Relaxed structures: P6/mmm YB2(11-20) on Pm-3m BaMoO3(100)

3 cells of YB2(11-20) on 4 of BaMoO3(100), with [1-100] along [011]; the film is strained by −0.2% and −1.6% in the plane and +0.4% along its normal. The learned potential PET-MAD placed the film on the substrate, for up to three pairs of terminations. DFT then relaxed up to 6 Å on each side of the interface, with the rest of the substrate held and the rest of the film rigid, and the same atoms of each slab alone.

The interface (42 B, 12 Ba, 12 Mo, 36 O and 21 Y atoms), relaxed in r2SCAN+rVV10:
123
Lattice="4.0299 4.0299 0 -8.0599 8.0599 0 0 0 35.84" pbc="T T F"
O -2.015 6.041 6.649
O 2.015 6.041 6.649
O -6.045 10.071 6.649
O -2.015 10.071 6.649
Ba -4.028 4.027 6.73
Ba 0.002 4.027 6.73
Ba -8.058 8.057 6.73
Ba -4.028 8.057 6.73
O 0.001 2.013 8.642
O -2.012 4.027 8.64
O 2.018 4.027 8.64
O -4.029 6.043 8.642
O 0.001 6.043 8.642
O -6.042 8.057 8.64
O -2.012 8.057 8.64
O -4.029 10.073 8.642
Mo -2.015 6.042 8.658
Mo 2.015 6.042 8.658
Mo -6.045 10.072 8.658
Mo -2.015 10.072 8.658
O -2.013 2.016 10.693
O 2.017 2.016 10.693
Ba -0.003 4.026 10.696
Ba 4.027 4.026 10.696
O -6.043 6.046 10.693
O -2.013 6.046 10.693
Ba -4.033 8.056 10.696
Ba -0.003 8.056 10.696
O 2.016 4.04 12.645
O -4.02 10.075 12.646
Mo -2.019 2.023 12.687
O 0.001 2.023 12.68
Mo 2.022 2.022 12.651
O -2.022 4.027 12.681
Mo -6.037 6.041 12.687
O -4.034 6.037 12.681
Mo -2.027 6.033 12.69
O -0.007 6.043 12.675
O -6.037 8.061 12.681
O -2.017 8.052 12.675
O 2.091 2.091 14.623
O 1.997 6.025 14.641
O -2.036 10.056 14.642
Ba 4.009 4.01 14.662
O -2.04 6.02 14.656
Ba -0.017 4.106 14.777
Ba -3.954 8.042 14.776
Ba -0.057 8.003 14.873
Mo 1.93 1.929 16.592
O 0.056 1.995 16.568
O -6.064 8.116 16.566
O -2.009 3.954 16.74
O -4.107 6.051 16.739
O 2.065 4.018 16.752
O -0.032 5.979 16.823
O -2.082 8.029 16.823
O -4.043 10.126 16.752
Mo -1.841 2.021 16.851
Mo -2.144 5.917 16.936
Mo -6.039 6.22 16.85
Y 3.224 3.228 18.685
Y 0.237 5.686 18.955
Y -2.379 8.301 18.954
B -1.046 1.843 19.141
B -6.221 7.018 19.14
B -2.429 5.635 19.181
B 0.257 2.911 19.37
B -5.155 8.323 19.369
B -3.606 4.459 19.457
B 1.05 3.724 20.62
B -4.341 9.115 20.62
Y 0.994 0.999 20.673
B 2.331 5.058 20.668
B -1.681 6.384 20.746
B -0.38 7.685 20.7
B -3.007 10.395 20.668
Y -1.676 3.695 20.759
Y -4.37 6.389 20.758
Y 3.019 3.023 22.288
Y 0.343 5.699 22.34
Y -2.366 8.408 22.34
B -1.011 1.667 22.352
B 0.325 3.005 22.372
B -3.691 4.374 22.388
B -2.344 5.721 22.378
B -6.398 7.053 22.352
B -5.059 8.39 22.372
Y 1.004 1.009 23.995
Y -1.683 3.696 23.995
B 1.006 3.697 23.995
B 2.345 5.037 23.994
Y -4.369 6.382 23.995
B -1.681 6.383 23.995
B -0.341 7.724 23.994
B -4.367 9.07 23.995
B -3.028 10.41 23.994
B -1.007 1.684 25.612
B 0.328 3.02 25.612
B -3.693 4.37 25.612
B -2.358 5.707 25.612
B -6.38 7.057 25.612
B -5.045 8.394 25.612
Y 3.021 3.025 25.686
Y 0.334 5.711 25.686
Y -2.353 8.398 25.686
Y 1.006 1.008 27.262
Y -1.681 3.695 27.262
Y -4.367 6.382 27.262
B 1.029 3.72 27.356
B 2.321 5.012 27.357
B -1.657 6.406 27.356
B -0.365 7.699 27.357
B -4.344 9.093 27.356
B -3.052 10.385 27.357
B -0.931 1.759 28.725
B 0.254 2.943 28.723
B -3.618 4.446 28.725
B -2.433 5.63 28.723
B -6.304 7.132 28.725
B -5.12 8.316 28.723
Y 3.023 3.024 29.164
Y 0.337 5.711 29.164
Y -2.35 8.398 29.164

The strained slab of P6/mmm YB2(11-20) alone (42 B and 21 Y atoms), relaxed in r2SCAN+rVV10:
63
Lattice="4.0299 4.0299 0 -8.0599 8.0599 0 0 0 24" pbc="T T F"
Y 3.01 3.018 6.879
Y 0.323 5.704 6.879
Y -2.364 8.391 6.879
B -0.928 1.766 7.3
B 0.23 2.925 7.3
B -3.615 4.453 7.3
B -2.456 5.612 7.3
B -6.302 7.14 7.3
B -5.143 8.299 7.3
B 1.021 3.716 8.646
B 2.311 5.006 8.647
B -1.666 6.402 8.646
B -0.375 7.693 8.647
B -4.353 9.089 8.646
B -3.062 10.379 8.647
Y 0.994 1.003 8.755
Y -1.692 3.689 8.755
Y -4.379 6.376 8.755
Y 3.009 3.018 10.324
Y 0.323 5.704 10.324
Y -2.364 8.391 10.324
B -1.018 1.677 10.387
B 0.32 3.015 10.387
B -3.705 4.363 10.387
B -2.366 5.702 10.387
B -6.391 7.05 10.387
B -5.053 8.389 10.387
Y 0.994 1.003 12
Y -1.692 3.689 12
B 0.996 3.69 12
B 2.336 5.031 11.999
Y -4.379 6.376 12
B -1.691 6.377 12
B -0.351 7.718 11.999
B -4.377 9.064 12
B -3.038 10.404 11.999
B -1.016 1.678 13.617
B 0.319 3.014 13.617
B -3.703 4.364 13.617
B -2.368 5.701 13.617
B -6.39 7.051 13.617
B -5.054 8.387 13.617
Y 3.011 3.018 13.691
Y 0.324 5.705 13.691
Y -2.362 8.391 13.691
Y 0.996 1.002 15.267
Y -1.69 3.689 15.267
Y -4.377 6.375 15.267
B 1.02 3.714 15.361
B 2.312 5.006 15.362
B -1.667 6.4 15.361
B -0.375 7.692 15.362
B -4.354 9.087 15.361
B -3.062 10.379 15.362
B -0.941 1.753 16.73
B 0.244 2.937 16.728
B -3.627 4.44 16.73
B -2.443 5.623 16.728
B -6.314 7.126 16.73
B -5.129 8.31 16.728
Y 3.014 3.018 17.169
Y 0.327 5.705 17.169
Y -2.36 8.391 17.169
